Relaxed surfaces of CsVCu2Se4 (Ama2)

Miller indices refer to the conventional cell with roughly a = 7.8 Å, b = 19.4 Å, c = 5.6 Å. A slab's termination, or an adsorbate's site, needn't be the most stable one. Unless it was free, the lattice is the bulk crystal's, which may come from another functional.

A (010) slab (4 Cs, 8 Cu, 16 Se and 4 V atoms), relaxed in r2SCAN:
32
Lattice="5.6187 0 0 0 7.7747 0 0 0 33.9731" pbc="T T F"
Se 4.301 5.831 8.169
Cs 4.157 1.944 8.576
Se 1.327 3.932 10.016
Cu 2.805 5.831 10.029
V 5.609 5.831 10.027
Se 1.327 7.73 10.016
Se 4.258 5.831 11.96
Se 4.261 1.944 12.148
Cu 0.064 3.89 12.05
Cu 0.064 7.772 12.05
Se 1.327 0.049 14.086
Cu 2.797 1.944 14.059
V 5.617 1.944 14.066
Se 1.327 3.839 14.086
Cs 4.233 5.831 15.694
Se 4.286 1.944 15.928
Se 1.477 5.831 18.046
Cs 1.423 1.944 18.279
Se 4.137 3.936 19.887
V 2.807 5.831 19.907
Cu 5.607 5.831 19.914
Se 4.137 7.726 19.887
Se 1.451 5.831 21.825
Cu 2.873 0.003 21.923
Cu 2.873 3.885 21.923
Se 1.449 1.944 22.013
V 2.8 1.944 23.946
Cu 5.614 1.944 23.944
Se 4.136 0.044 23.958
Se 4.136 3.843 23.958
Cs 1.348 5.831 25.397
Se 1.491 1.944 25.804
